Relaxed structures: Fm-3m LiF(100) on I4/mmm Na4OI2(001)

5 cells of LiF(100) on 2 of Na4OI2(001), with [031] along [1-10]; the film is strained by +3.8% and +3.8% in the plane and −2.1% along its normal. The learned potential PET-MAD placed the film on the substrate, for up to three pairs of terminations. DFT then relaxed up to 6 Å on each side of the interface, with the rest of the substrate held and the rest of the film rigid, and the same atoms of each slab alone.

The interface (45 F, 12 I, 45 Li, 24 Na and 6 O atoms), relaxed in r2SCAN+rVV10:
132
Lattice="4.6013 4.6013 0 -4.6013 4.6013 0 0 0 53.76" pbc="T T F"
I 2.298 2.3 7.36
I 2.298 6.901 7.36
Na -4.6 4.6 7.558
Na 0.001 4.6 7.558
Na -0.006 2.302 9.787
O -4.597 4.604 9.792
Na -2.294 4.606 9.783
O 0.004 4.604 9.792
Na 2.307 4.606 9.783
Na -0.006 6.904 9.787
Na 0 0 12.038
Na 0 4.601 12.038
I -2.301 2.301 12.185
I 2.301 2.301 12.185
I 0 0 15.255
I 0 4.601 15.255
Na -2.301 2.301 15.402
Na 2.301 2.301 15.402
O -2.301 2.301 17.658
Na 0 2.301 17.658
O 2.301 2.301 17.658
Na -2.301 4.601 17.658
Na 2.301 4.601 17.658
Na 0 6.902 17.658
Na -2.301 2.301 19.914
Na 2.301 2.301 19.914
I 0 0 20.061
I 0 4.601 20.061
I -2.301 2.301 23.131
I 2.301 2.301 23.131
Na 0 0 23.279
Na 0 4.601 23.279
Na 0.005 2.302 25.51
O -4.597 4.597 25.509
Na -2.289 4.599 25.522
O 0.01 4.598 25.536
Na 2.303 4.596 25.507
Na 0.01 6.894 25.52
Na -0.013 0.014 27.729
Na 0.042 4.574 27.818
I -2.284 2.306 27.865
I -2.29 6.882 27.864
F 0.313 4.405 30.691
F -0.56 1.591 30.87
Li 1.265 2.509 30.864
Li -1.552 3.45 30.897
F 3.13 3.498 30.908
F -2.442 5.269 30.907
Li 2.194 5.319 30.897
Li -0.6 6.263 30.926
Li -4.254 4.37 31.034
F 1.217 7.159 30.952
Li -0.577 1.633 32.825
F 1.25 2.564 32.808
F -1.481 3.457 32.823
Li 3.078 3.472 32.837
Li 0.33 4.379 32.798
Li -2.415 5.3 32.837
F 2.156 5.298 32.824
F -0.593 6.202 32.836
F -4.267 4.392 32.886
Li 1.251 7.127 32.854
F -0.587 1.627 34.775
Li 1.252 2.548 34.775
Li -1.496 3.461 34.779
F 3.088 3.459 34.777
Li -4.267 4.386 34.794
F 0.335 4.38 34.772
F -2.423 5.305 34.777
Li 2.171 5.299 34.779
Li -0.588 6.215 34.782
F 1.258 7.138 34.78
Li -0.585 1.621 36.725
F 1.255 2.541 36.725
F -1.505 3.461 36.725
Li 3.096 3.461 36.725
F -4.266 4.382 36.725
Li 0.335 4.382 36.725
Li -2.426 5.302 36.725
F 2.176 5.302 36.725
F -0.585 6.222 36.725
Li 1.255 7.142 36.725
F -0.585 1.621 38.668
Li 1.255 2.541 38.668
Li -1.505 3.461 38.668
F 3.096 3.461 38.668
Li -4.266 4.382 38.668
F 0.335 4.382 38.668
F -2.426 5.302 38.668
Li 2.176 5.302 38.668
Li -0.585 6.222 38.668
F 1.255 7.142 38.668
Li -0.585 1.621 40.61
F 1.255 2.541 40.61
F -1.505 3.461 40.61
Li 3.096 3.461 40.61
F -4.266 4.382 40.61
Li 0.335 4.382 40.61
Li -2.426 5.302 40.61
F 2.176 5.302 40.61
F -0.585 6.222 40.61
Li 1.255 7.142 40.61
F -0.585 1.621 42.553
Li 1.255 2.541 42.553
Li -1.505 3.461 42.553
F 3.096 3.461 42.553
Li -4.266 4.382 42.553
F 0.335 4.382 42.553
F -2.426 5.302 42.553
Li 2.176 5.302 42.553
Li -0.585 6.222 42.553
F 1.255 7.142 42.553
Li -0.574 1.628 44.51
F 1.255 2.539 44.498
F -1.506 3.459 44.498
Li 3.107 3.468 44.51
F -4.267 4.38 44.498
Li 0.347 4.388 44.51
Li -2.414 5.309 44.51
F 2.175 5.3 44.498
F -0.585 6.22 44.498
Li 1.267 7.149 44.51
Li 1.257 2.542 46.408
Li -1.503 3.462 46.408
Li -4.264 4.383 46.408
Li 2.178 5.303 46.408
Li -0.583 6.223 46.408
F -0.582 1.62 46.485
F 3.099 3.461 46.485
F 0.338 4.381 46.485
F -2.423 5.301 46.485
F 1.258 7.142 46.485

The strained slab of Fm-3m LiF(100) alone (45 F and 45 Li atoms), relaxed in r2SCAN+rVV10:
90
Lattice="4.6013 4.6013 0 -4.6013 4.6013 0 0 0 28.8" pbc="T T F"
F -0.567 1.613 6.597
F 3.113 3.453 6.598
F 0.354 4.376 6.598
F -2.409 5.295 6.597
F 1.272 7.135 6.597
Li 1.27 2.527 6.658
Li -1.495 3.45 6.656
Li -4.257 4.375 6.656
Li 2.182 5.289 6.656
Li -0.57 6.215 6.657
Li -0.573 1.611 8.557
F 1.273 2.533 8.569
F -1.489 3.454 8.569
Li 3.108 3.454 8.557
F -4.249 4.374 8.569
Li 0.347 4.373 8.557
Li -2.411 5.293 8.555
F 2.193 5.294 8.569
F -0.568 6.215 8.569
Li 1.268 7.135 8.556
F -0.568 1.613 10.513
Li 1.267 2.53 10.513
Li -1.493 3.454 10.515
F 3.113 3.453 10.513
Li -4.253 4.372 10.514
F 0.352 4.374 10.513
F -2.409 5.294 10.513
Li 2.188 5.293 10.515
Li -0.574 6.215 10.514
F 1.272 7.136 10.513
Li -0.57 1.613 12.461
F 1.271 2.534 12.461
F -1.49 3.454 12.461
Li 3.111 3.454 12.461
F -4.251 4.374 12.461
Li 0.351 4.374 12.461
Li -2.41 5.295 12.461
F 2.191 5.295 12.461
F -0.57 6.215 12.461
Li 1.271 7.135 12.461
F -0.57 1.613 14.403
Li 1.271 2.534 14.403
Li -1.49 3.454 14.403
F 3.111 3.454 14.403
Li -4.251 4.374 14.403
F 0.351 4.374 14.403
F -2.41 5.295 14.403
Li 2.191 5.295 14.403
Li -0.57 6.215 14.403
F 1.271 7.135 14.403
Li -0.57 1.613 16.346
F 1.271 2.534 16.346
F -1.49 3.454 16.346
Li 3.111 3.454 16.346
F -4.251 4.374 16.346
Li 0.351 4.374 16.346
Li -2.41 5.295 16.346
F 2.191 5.295 16.346
F -0.57 6.215 16.346
Li 1.271 7.135 16.346
F -0.57 1.613 18.288
Li 1.271 2.534 18.288
Li -1.49 3.454 18.288
F 3.111 3.454 18.288
Li -4.251 4.374 18.288
F 0.351 4.374 18.288
F -2.41 5.295 18.288
Li 2.191 5.295 18.288
Li -0.57 6.215 18.288
F 1.271 7.135 18.288
Li -0.558 1.62 20.245
F 1.27 2.532 20.233
F -1.49 3.452 20.233
Li 3.123 3.461 20.245
F -4.251 4.372 20.233
Li 0.362 4.381 20.245
Li -2.399 5.301 20.245
F 2.191 5.293 20.233
F -0.57 6.213 20.233
Li 1.282 7.142 20.245
Li 1.273 2.535 22.143
Li -1.488 3.455 22.143
Li -4.249 4.375 22.143
Li 2.193 5.296 22.143
Li -0.568 6.216 22.143
F -0.567 1.613 22.221
F 3.115 3.453 22.221
F 0.354 4.374 22.221
F -2.407 5.294 22.221
F 1.274 7.135 22.221
